Relaxed crystal structures

HfTa4C5 (I4/m), relaxed in r2SCAN:
{"group": "I4/m", "cell": {"a": 7.106, "c": 4.488}, "sites": [["Hf", "2a", 0, 0, 0], ["Ta", "8h", 0.2005, 0.3999, 0], ["C", "2b", 0, 0, 0.5], ["C", "8h", 0.3032, 0.0998, 0]]}
